Relaxed surfaces of Y15Ge32 (P321)

Miller indices refer to the conventional cell with roughly a = 6.9 Å, c = 25.3 Å. A slab's termination, or an adsorbate's site, needn't be the most stable one. Unless it was free, the lattice is the bulk crystal's, which may come from another functional.

A (11-22) slab (128 Ge and 60 Y atoms), relaxed in r2SCAN with the first 74 atoms held:
188
Lattice="11.8983 0 0 0 26.1705 0 0 0 28.2704" pbc="T T F"
Ge 1.978 3.811 11.701
Ge 3.971 16.985 11.725
Y 0.007 1.644 11.752
Y 3.98 1.634 11.788
Y 7.911 1.637 11.776
Y 6.03 14.848 11.774
Y 1.916 14.854 11.751
Y 9.902 14.817 11.886
Ge 0 11.64 12.12
Ge 7.932 11.6 12.109
Ge 3.966 11.68 12.131
Ge 0.414 21.204 12.121
Ge 3.569 21.212 12.093
Ge 1.994 7.869 12.273
Ge 5.937 7.868 12.274
Ge 9.916 7.863 12.292
Ge 1.983 25.484 12.326
Ge 5.949 25.478 12.324
Y 4.033 5.635 12.803
Y 11.817 5.629 12.826
Ge 7.915 21.024 12.785
Y 7.946 5.598 12.938
Y 1.969 18.818 12.903
Y 5.942 18.828 12.867
Y 9.937 18.821 12.891
Ge 8.33 25.249 13.191
Ge 11.484 25.242 13.219
Ge 9.915 3.343 13.422
Ge 5.949 3.408 13.44
Ge 0 16.451 13.429
Ge 7.932 16.517 13.446
Ge 1.982 12.29 13.497
Ge 5.961 12.295 13.479
Ge 9.905 12.295 13.477
Ge 3.983 25.061 13.883
Y 1.974 22.863 13.992
Y 5.949 22.867 13.977
Y 9.924 22.863 13.992
Ge 0.441 3.107 14.287
Ge 3.53 3.11 14.279
Ge 2.419 16.284 14.303
Ge 5.508 16.281 14.311
Ge 3.966 20.545 14.542
Ge 0 20.552 14.544
Ge 1.983 8.18 14.738
Ge 5.949 8.22 14.749
Ge 9.915 8.259 14.76
Ge 7.927 2.909 15.015
Ge 9.92 16.083 15.04
Y 1.962 0.736 15.09
Y 5.957 0.742 15.067
Y 9.929 0.732 15.102
Y 0.081 13.946 15.088
Y 7.865 13.952 15.065
Y 3.952 13.916 15.201
Ge 1.983 10.698 15.423
Ge 5.949 10.738 15.434
Ge 9.915 10.778 15.445
Ge 6.363 20.303 15.435
Ge 9.518 20.31 15.407
Ge 3.967 6.962 15.607
Ge 7.943 6.967 15.587
Ge 11.887 6.966 15.589
Ge 0 24.576 15.639
Ge 7.932 24.583 15.641
Y 5.868 4.727 16.14
Y 9.982 4.733 16.117
Ge 1.966 20.122 16.099
Y 3.987 17.92 16.205
Y 7.918 17.916 16.217
Y 11.891 17.926 16.182
Y 1.997 4.697 16.252
Ge 2.381 24.348 16.505
Ge 5.535 24.34 16.533
Ge 0.123 22.427 7.726
Ge 3.806 22.479 7.744
Ge 3.973 4.767 7.757
Ge 11.848 4.896 7.774
Ge 1.995 17.868 7.76
Ge 5.997 17.933 7.771
Y 5.968 2.638 8.543
Y 7.801 15.633 8.529
Y 0.122 15.668 8.532
Y 9.981 2.61 8.55
Y 1.87 2.785 8.627
Ge 7.949 4.749 8.642
Ge 9.909 13.034 8.641
Y 3.967 15.771 8.585
Ge 9.869 17.673 8.612
Ge 1.993 13.131 8.714
Ge 5.918 13.128 8.715
Ge 7.982 0.408 8.775
Ge 11.886 0.397 8.827
Ge 9.887 22.034 8.768
Ge 5.952 22.137 8.785
Ge 3.933 9.042 8.899
Ge 7.903 9.032 8.872
Ge 0.026 9.067 8.884
Ge 9.901 10.492 9.062
Ge 5.921 10.549 9.304
Ge 1.986 10.579 9.3
Y 1.985 6.586 9.387
Y 5.829 6.64 9.41
Y 9.995 6.688 9.418
Y 3.972 19.65 9.406
Ge 2.007 21.947 9.366
Y 0.031 19.691 9.451
Y 7.888 19.798 9.465
Ge 2.165 0.026 9.878
Ge 5.819 26.129 9.885
Ge 3.977 4.367 10.183
Ge 11.864 4.434 10.189
Ge 1.978 17.45 10.182
Ge 5.968 17.398 10.158
Ge 7.962 13.24 10.255
Ge 3.961 13.314 10.294
Ge 11.853 13.262 10.253
Ge 9.908 26.034 10.279
Y 7.896 23.773 10.465
Y 0.019 23.832 10.579
Y 3.967 23.837 10.694
Ge 9.414 4.076 10.935
Ge 8.408 17.249 10.937
Ge 6.447 4.063 10.955
Ge 11.429 17.211 10.97
Ge 5.919 21.431 11.199
Ge 9.944 21.499 11.219
Ge 0.001 9.142 11.449
Ge 7.934 9.107 11.434
Ge 3.967 9.176 11.457
Ge 3.901 2.413 16.722
Ge 0.018 2.484 16.72
Ge 5.92 15.546 16.709
Ge 2.023 15.645 16.718
Ge 0.041 11.26 16.932
Ge 3.999 11.306 16.934
Ge 8.003 11.296 16.94
Y 11.824 21.95 17.244
Y 3.99 21.912 17.287
Y 7.897 21.966 17.313
Ge 9.557 2.041 17.623
Ge 6.291 2.122 17.603
Ge 11.52 15.394 17.631
Ge 8.335 15.402 17.655
Ge 9.872 19.535 17.833
Ge 5.962 19.62 17.858
Ge 7.782 6.988 18.044
Ge 3.849 6.921 18.109
Ge 11.789 6.897 18.089
Ge 1.905 1.894 18.344
Y 1.833 13.235 18.398
Y 6.17 13.177 18.408
Ge 4.002 15.207 18.387
Y 4.004 26.02 18.409
Y 11.735 25.983 18.383
Ge 3.285 9.347 18.568
Ge 11.232 9.307 18.584
Ge 7.25 9.384 18.568
Y 7.889 25.975 18.556
Ge 9.872 23.707 18.708
Y 9.972 13.212 18.787
Ge 1.927 23.672 18.883
Ge 5.877 5.823 19.043
Ge 9.722 5.855 19.04
Ge 5.939 23.716 18.973
Ge 1.877 5.791 19.121
Ge 0.045 19.299 19.196
Y 4.009 3.737 19.319
Y 11.677 3.791 19.307
Y 6.083 16.998 19.324
Y 1.888 17.072 19.272
Ge 3.924 19.224 19.291
Ge 1.262 10.546 19.365
Ge 9.223 10.475 19.42
Ge 5.214 10.565 19.372
Y 9.945 16.987 19.514
Ge 7.937 19.246 19.497
Y 7.881 3.622 19.572
Ge 5.816 1.542 20.015
Ge 9.976 1.562 20.056
Ge 7.868 14.827 20.097
Ge 0.153 14.885 20.086
Y 1.952 21.111 20.187
Y 9.958 21.162 20.287
Ge 11.815 23.429 20.334
Y 5.9 21.14 20.356
Ge 7.966 23.343 20.359
Ge 3.919 23.401 20.374

A (11-21) slab (128 Ge and 60 Y atoms), relaxed in r2SCAN with the first 72 atoms held:
188
Lattice="11.8983 0 0 5.9492 25.4853 0 0 0 28.8902" pbc="T T F"
Ge 9.932 0.93 11.817
Y 5.949 24.252 12.194
Y 9.924 24.25 12.21
Y 13.872 24.25 12.21
Ge 1.978 5.062 12.417
Ge 5.937 9.159 12.457
Ge 9.916 9.156 12.476
Ge 13.892 9.159 12.456
Ge 11.898 17.819 12.485
Ge 7.932 17.887 12.495
Y 11.906 2.919 12.749
Y 3.98 2.914 12.786
Y 7.911 2.916 12.773
Ge 5.961 13.705 13.076
Ge 9.905 13.705 13.074
Ge 13.88 13.702 13.094
Ge 11.898 22.031 13.058
Ge 15.864 22.024 13.057
Y 4.033 7.014 13.272
Y 11.817 7.01 13.295
Y 7.946 6.995 13.41
Ge 5.508 17.766 13.383
Ge 14.317 17.767 13.374
Ge 1.983 0.684 13.621
Ge 5.949 0.677 13.62
Ge 9.518 21.903 13.945
Ge 6.363 21.899 13.974
Ge 9.92 17.664 14.131
Ge 9.915 4.821 14.184
Ge 5.949 4.889 14.193
Y 7.865 15.555 14.433
Ge 8.33 0.563 14.509
Ge 11.484 0.559 14.538
Y 11.979 15.551 14.457
Y 3.952 15.536 14.572
Ge 13.865 21.806 14.656
Ge 5.949 9.83 14.865
Ge 13.881 9.788 14.86
Ge 9.915 9.87 14.871
Y 11.891 19.64 15.024
Y 15.886 19.636 15.047
Ge 3.53 4.702 15.063
Ge 12.339 4.7 15.072
Y 7.918 19.635 15.06
Ge 3.983 0.467 15.22
Ge 5.949 12.415 15.217
Ge 13.881 12.375 15.211
Ge 9.915 12.456 15.222
Y 7.923 23.787 15.614
Y 11.898 23.789 15.598
Y 15.874 23.787 15.614
Ge 7.927 4.599 15.82
Ge 3.967 8.694 15.879
Ge 7.943 8.696 15.859
Ge 11.887 8.696 15.861
Ge 5.949 17.356 15.889
Ge 13.881 17.424 15.898
Y 1.962 2.453 16.177
Y 5.957 2.457 16.153
Y 9.929 2.452 16.189
Ge 3.955 13.242 16.477
Ge 7.931 13.239 16.497
Ge 11.91 13.242 16.479
Ge 5.949 21.568 16.462
Ge 9.915 21.561 16.461
Y 5.868 6.547 16.699
Y 9.982 6.551 16.675
Y 1.997 6.532 16.814
Ge 8.368 17.304 16.777
Ge 11.457 17.303 16.786
Ge 7.932 0.221 17.025
Ge 11.898 0.214 17.024
Ge 14.043 22.732 7.391
Ge 11.972 1.413 7.778
Ge 7.959 1.533 7.796
Ge 13.907 11.123 7.817
Y 12.053 15.961 8.011
Y 3.966 16.187 8.14
Ge 3.991 5.627 8.342
Ge 11.874 5.687 8.344
Ge 9.976 13.728 8.26
Ge 5.946 13.762 8.263
Ge 13.935 13.7 8.392
Y 12.168 20.707 8.357
Y 7.727 20.604 8.524
Y 15.814 20.565 8.465
Ge 3.953 1.292 8.728
Ge 5.907 11.29 8.667
Ge 9.979 11.27 8.69
Ge 13.874 18.26 8.689
Y 12.114 24.712 8.741
Y 15.853 24.831 8.733
Ge 5.886 18.276 8.774
Ge 11.993 9.895 8.948
Y 7.83 24.719 8.862
Ge 3.907 9.887 8.967
Ge 7.934 9.919 9.011
Ge 9.839 22.49 9.012
Y 5.955 3.434 9.239
Y 9.989 3.39 9.201
Y 1.955 3.495 9.237
Ge 7.965 5.624 9.343
Ge 5.846 22.569 9.474
Y 2.007 7.511 9.727
Ge 7.973 14.19 9.706
Y 5.828 7.59 9.785
Y 10.03 7.635 9.789
Ge 11.519 18.207 9.785
Ge 4.017 14.045 9.93
Ge 11.896 13.999 9.932
Ge 8.163 18.16 9.949
Ge 14.213 22.546 9.879
Ge 7.956 1.239 10.216
Ge 11.923 1.242 10.217
Ge 15.821 18.23 10.509
Ge 11.815 22.412 10.647
Ge 3.954 5.405 10.78
Ge 11.904 5.406 10.771
Ge 7.965 22.347 10.94
Y 6.079 16.078 11.006
Ge 5.571 1.024 11.072
Ge 2.448 1.1 11.053
Y 9.888 16.031 11.137
Y 13.832 16.044 11.084
Ge 11.905 10.248 11.444
Ge 3.966 10.291 11.451
Ge 7.932 10.306 11.514
Y 9.917 20.086 11.547
Ge 6.379 5.18 11.617
Ge 9.491 5.154 11.581
Y 5.963 20.116 11.626
Y 13.816 20.132 11.677
Ge 7.938 12.843 11.798
Ge 11.899 12.725 11.98
Ge 3.97 12.769 11.972
Ge 15.505 21.371 17.395
Ge 12.189 21.411 17.503
Ge 3.931 4.329 17.581
Ge 11.926 4.395 17.584
Y 6.001 14.991 17.734
Y 13.828 15.009 17.69
Y 9.911 14.947 17.788
Ge 2.32 0.091 17.965
Ge 5.617 0.12 17.975
Ge 7.923 9.342 18.318
Ge 3.952 9.289 18.379
Ge 11.915 9.255 18.361
Y 5.899 19.011 18.376
Ge 6.329 4.202 18.491
Ge 9.522 4.204 18.483
Y 9.971 19.132 18.466
Ge 7.894 21.238 18.528
Ge 9.905 0.016 18.637
Y 13.863 19.087 18.551
Ge 3.852 12.174 18.782
Ge 12.002 12.181 18.796
Ge 7.927 12.28 18.799
Ge 15.82 16.816 19.017
Y 13.821 23.315 19.048
Y 6.034 23.435 18.956
Y 9.938 23.386 19.092
Ge 1.982 4.136 19.263
Ge 5.992 8.163 19.322
Ge 9.863 8.176 19.318
Ge 1.986 8.107 19.408
Ge 7.918 16.911 19.361
Ge 11.992 16.923 19.353
Y 11.876 2.027 19.557
Y 4.026 1.974 19.695
Y 7.878 2.001 19.663
Y 4.094 6.132 19.933
Ge 15.895 21.17 19.911
Y 11.746 6.143 19.956
Ge 11.858 21.089 20.014
Ge 5.781 13.009 20.077
Ge 10.051 12.962 20.097
Y 7.949 6.076 20.165
Ge 13.883 13.135 20.197
Ge 12.003 25.239 20.394
Ge 7.828 25.369 20.41
Ge 13.977 15.757 20.58
Ge 5.698 16.04 20.566
Ge 10.052 16.123 20.605
Ge 6.313 20.955 20.642
Ge 9.529 20.959 20.733
Ge 10.013 3.944 20.936
Ge 5.87 4.004 20.945
Y 7.917 14.366 21.11

A (11-22) slab (128 Ge and 60 Y atoms), relaxed in r2SCAN with the first 129 atoms held:
188
Lattice="11.8983 0 0 0 26.1705 0 0 0 33.2028" pbc="T T F"
Ge 2.381 26.151 12.046
Ge 5.535 26.143 12.074
Ge 0.012 13.196 12.334
Ge 3.955 13.197 12.332
Ge 1.983 17.418 12.302
Ge 5.949 17.352 12.284
Ge 7.931 13.192 12.352
Ge 9.932 25.962 12.739
Y 0 23.769 12.832
Y 3.975 23.765 12.847
Y 7.923 23.765 12.847
Ge 6.39 4.009 13.142
Ge 9.479 4.011 13.134
Ge 8.368 17.185 13.158
Ge 11.457 17.183 13.167
Ge 9.915 21.447 13.398
Ge 5.949 21.454 13.4
Ge 0 9.121 13.604
Ge 7.932 9.081 13.594
Ge 3.966 9.161 13.615
Y 0.007 1.644 13.922
Y 7.911 1.637 13.945
Ge 1.978 3.811 13.871
Y 6.03 14.848 13.944
Y 1.916 14.854 13.921
Ge 3.971 16.985 13.895
Y 3.98 1.634 13.958
Y 9.902 14.817 14.056
Ge 0 11.64 14.289
Ge 7.932 11.6 14.279
Ge 3.966 11.68 14.3
Ge 0.414 21.204 14.29
Ge 3.569 21.212 14.262
Ge 1.994 7.869 14.443
Ge 5.937 7.868 14.444
Ge 9.916 7.863 14.462
Ge 1.983 25.484 14.496
Ge 5.949 25.478 14.494
Y 4.033 5.635 14.972
Y 11.817 5.629 14.995
Y 5.942 18.828 15.037
Ge 7.915 21.024 14.955
Y 7.946 5.598 15.108
Y 1.969 18.818 15.073
Y 9.937 18.821 15.06
Ge 8.33 25.249 15.361
Ge 11.484 25.242 15.389
Ge 9.915 3.343 15.592
Ge 5.949 3.408 15.61
Ge 5.961 12.295 15.648
Ge 9.905 12.295 15.647
Ge 0 16.451 15.598
Ge 7.932 16.517 15.616
Ge 1.982 12.29 15.666
Y 5.949 22.867 16.146
Ge 3.983 25.061 16.053
Y 1.974 22.863 16.162
Y 9.924 22.863 16.162
Ge 3.53 3.11 16.448
Ge 0.441 3.107 16.457
Ge 2.419 16.284 16.472
Ge 5.508 16.281 16.481
Ge 3.966 20.545 16.712
Ge 0 20.552 16.714
Ge 1.983 8.18 16.908
Ge 5.949 8.22 16.919
Ge 9.915 8.259 16.93
Y 5.957 0.742 17.237
Ge 7.927 2.909 17.185
Y 7.865 13.952 17.235
Ge 9.92 16.083 17.209
Y 1.962 0.736 17.26
Y 9.929 0.732 17.272
Y 0.081 13.946 17.258
Y 3.952 13.916 17.37
Ge 1.983 10.698 17.593
Ge 5.949 10.738 17.604
Ge 9.915 10.778 17.615
Ge 6.363 20.303 17.605
Ge 9.518 20.31 17.577
Ge 3.967 6.962 17.776
Ge 7.943 6.967 17.757
Ge 11.887 6.966 17.759
Ge 0 24.576 17.809
Ge 7.932 24.583 17.81
Y 5.868 4.727 18.31
Y 9.982 4.733 18.287
Ge 1.966 20.122 18.269
Y 1.997 4.697 18.422
Y 3.987 17.92 18.375
Y 7.918 17.916 18.387
Y 11.891 17.926 18.351
Ge 2.381 24.348 18.675
Ge 5.535 24.34 18.703
Ge 3.966 2.441 18.906
Ge 0 2.507 18.924
Ge 5.949 15.549 18.913
Ge 1.983 15.615 18.93
Ge 0.012 11.393 18.963
Ge 3.955 11.394 18.961
Ge 7.931 11.388 18.981
Ge 9.932 24.159 19.367
Y 0 21.966 19.461
Y 3.975 21.962 19.476
Y 7.923 21.962 19.476
Ge 6.39 2.206 19.771
Ge 9.479 2.208 19.763
Ge 8.368 15.382 19.787
Ge 11.457 15.38 19.795
Ge 9.915 19.644 20.026
Ge 5.949 19.651 20.028
Ge 0 7.318 20.233
Ge 7.932 7.278 20.222
Ge 3.966 7.358 20.244
Ge 1.978 2.008 20.499
Y 1.916 13.051 20.549
Ge 3.971 15.182 20.524
Y 6.03 13.045 20.572
Y 0.007 26.011 20.551
Y 3.98 26.001 20.586
Y 7.911 26.005 20.574
Y 9.902 13.014 20.685
Ge 0.414 19.401 20.919
Ge 3.569 19.409 20.891
Ge 1.994 6.065 21.071
Ge 5.937 6.065 21.073
Ge 9.916 6.06 21.091
Ge 1.983 23.681 21.125
Ge 5.949 23.674 21.123
Ge 7.62 13.391 8.334
Ge 0.296 13.463 8.315
Ge 3.898 13.906 8.274
Ge 1.977 15.37 8.826
Ge 5.91 15.229 8.874
Ge 9.899 14.268 9.059
Ge 6.037 17.891 9.846
Ge 1.909 17.924 9.862
Ge 1.935 13.108 10.596
Ge 5.997 13.023 10.682
Y 8.004 15.641 10.754
Y 11.798 15.672 10.752
Y 3.948 15.756 10.92
Ge 9.918 12.563 10.983
Ge 9.872 17.809 10.95
Ge 5.908 22.062 11.042
Ge 9.912 22.088 11.048
Y 4.034 19.641 11.599
Y 7.897 19.826 11.677
Y 11.873 19.758 11.653
Ge 2.035 21.768 11.969
Y 3.993 3.887 21.63
Y 11.86 3.894 21.631
Ge 7.93 19.204 21.598
Y 7.937 3.856 21.746
Y 5.957 17.009 21.653
Y 9.973 16.989 21.738
Y 1.948 16.994 21.788
Ge 8.28 23.413 22.037
Ge 11.575 23.4 22.06
Ge 5.965 1.54 22.2
Ge 9.891 1.471 22.183
Ge 0.083 14.648 22.161
Ge 7.84 14.7 22.173
Ge 3.971 23.231 22.666
Y 5.949 21.045 22.769
Y 1.963 21.019 22.853
Y 9.943 21.042 22.857
Ge 0.333 1.236 23.134
Ge 3.607 1.223 23.123
Ge 4.083 18.736 23.265
Ge 11.847 18.769 23.29
Ge 5.946 5.816 23.574
Ge 9.923 5.799 23.584
Ge 1.983 6.183 23.613
Ge 7.936 1.052 23.782
Y 5.958 25.061 23.843
Y 1.932 25.04 23.943
Y 9.944 25.003 23.963
Ge 0.067 22.725 24.42
Ge 7.799 22.755 24.409
Ge 0.09 4.838 24.503
Ge 3.881 4.856 24.506
Ge 7.931 4.817 24.649
Y 10.065 2.787 24.821
Y 5.783 2.794 24.852
Y 2.007 2.704 25.079
Ge 4.075 0.51 25.496
Ge 11.815 0.552 25.515
